Relaxed structures: P-4m2 InGaP2(112) [zincblende (110)] on R-3m RbLaSe2(10-14)

3 cells of InGaP2(112) on 3 of RbLaSe2(10-14), with [20-1] along [20-2-1]; the film is strained by −3.5% and −4.2% in the plane and +2.8% along its normal. The learned potential PET-MAD placed the film on the substrate, for up to three pairs of terminations. DFT then relaxed up to 6 Å on each side of the interface, with the rest of the substrate held and the rest of the film rigid, and the same atoms of each slab alone.

The strained slab of P-4m2 InGaP2(112) [zincblende (110)] alone (33 Ga, 33 In and 66 P atoms), relaxed in r2SCAN+rVV10:
132
Lattice="0 9.4079 0 -13.3284 0 0 0 0 34.56" pbc="T T F"
P -12.336 0.475 6.603
P -3.45 3.611 6.604
P -7.893 6.747 6.603
P -5.567 0.157 6.834
P -10.01 3.293 6.834
P -1.125 6.429 6.834
In -5.569 2.575 7.326
In -10.012 5.711 7.326
In -1.126 8.847 7.326
Ga -12.118 2.601 7.411
Ga -3.232 5.737 7.411
Ga -7.675 8.873 7.411
In -2.541 2.838 8.878
In -6.984 5.974 8.878
In -11.427 9.11 8.877
P -9.066 0.481 8.963
Ga -9.148 2.81 8.992
P -0.18 3.617 8.963
Ga -0.262 5.946 8.992
P -4.623 6.753 8.964
Ga -4.705 9.082 8.993
P -2.491 0.366 9.177
P -6.934 3.502 9.177
P -11.377 6.638 9.177
P -5.749 0.457 10.983
P -10.192 3.592 10.983
P -1.306 6.729 10.983
P -12.452 0.312 11.145
In -12.534 2.786 11.125
Ga -5.796 2.78 11.124
P -3.567 3.448 11.145
Ga -10.239 5.917 11.124
In -3.648 5.922 11.124
P -8.009 6.584 11.145
In -8.091 9.058 11.124
Ga -1.353 9.053 11.124
P -2.427 0.443 13.057
P -6.87 3.579 13.057
P -11.313 6.715 13.057
In -9.213 2.8 13.16
Ga -2.507 2.761 13.153
Ga -6.95 5.897 13.153
In -0.328 5.936 13.16
Ga -11.392 9.034 13.153
In -4.77 9.072 13.16
P -9.182 0.332 13.256
P -0.297 3.467 13.256
P -4.74 6.603 13.256
P -12.438 0.423 15.118
P -3.553 3.559 15.118
P -7.995 6.695 15.118
Ga -12.518 2.741 15.215
In -5.896 2.779 15.222
In -10.338 5.915 15.222
Ga -3.632 5.877 15.215
Ga -8.075 9.013 15.215
In -1.453 9.051 15.222
P -5.865 0.311 15.317
P -10.308 3.447 15.317
P -1.422 6.583 15.317
P -9.121 0.402 17.18
P -0.235 3.538 17.18
P -4.678 6.674 17.18
Ga -9.2 2.721 17.276
In -2.578 2.759 17.283
In -7.021 5.895 17.283
Ga -0.314 5.857 17.276
In -11.463 9.031 17.283
Ga -4.757 8.992 17.276
P -2.547 0.29 17.379
P -6.99 3.426 17.379
P -11.433 6.562 17.379
P -5.803 0.382 19.241
P -10.246 3.518 19.241
P -1.36 6.654 19.241
In -12.589 2.738 19.345
Ga -5.882 2.7 19.338
Ga -10.325 5.836 19.338
In -3.703 5.874 19.345
In -8.146 9.01 19.345
Ga -1.44 8.972 19.338
P -12.558 0.27 19.44
P -3.672 3.406 19.44
P -8.115 6.542 19.44
P -2.486 0.361 21.303
P -6.928 3.497 21.303
P -11.371 6.633 21.303
In -9.271 2.718 21.406
Ga -2.565 2.68 21.399
Ga -7.008 5.816 21.399
In -0.386 5.854 21.406
Ga -11.45 8.952 21.399
In -4.828 8.99 21.406
P -9.241 0.25 21.502
P -0.355 3.386 21.502
P -4.798 6.521 21.502
P -12.455 0.315 23.399
Ga -12.555 2.638 23.427
In -5.929 2.707 23.437
P -3.569 3.451 23.399
In -10.372 5.843 23.437
Ga -3.669 5.774 23.427
P -8.012 6.587 23.399
Ga -8.112 8.909 23.427
In -1.486 8.979 23.437
P -5.906 0.233 23.575
P -10.349 3.369 23.575
P -1.463 6.504 23.575
P -9.178 0.334 25.369
P -0.293 3.47 25.369
P -4.736 6.606 25.369
P -2.587 0.2 25.6
Ga -9.25 2.645 25.566
P -7.029 3.336 25.6
Ga -0.365 5.781 25.566
P -11.472 6.472 25.6
Ga -4.807 8.917 25.566
In -2.634 2.682 25.652
In -7.077 5.817 25.652
In -11.519 8.953 25.652
Ga -5.609 2.37 27.155
In -12.295 2.486 27.206
Ga -10.052 5.506 27.155
In -3.409 5.622 27.206
Ga -1.166 8.643 27.155
In -7.852 8.758 27.206
P -5.584 0.156 27.725
P -10.026 3.292 27.725
P -1.141 6.428 27.725
P -12.547 0.146 27.931
P -3.661 3.282 27.931
P -8.104 6.418 27.931
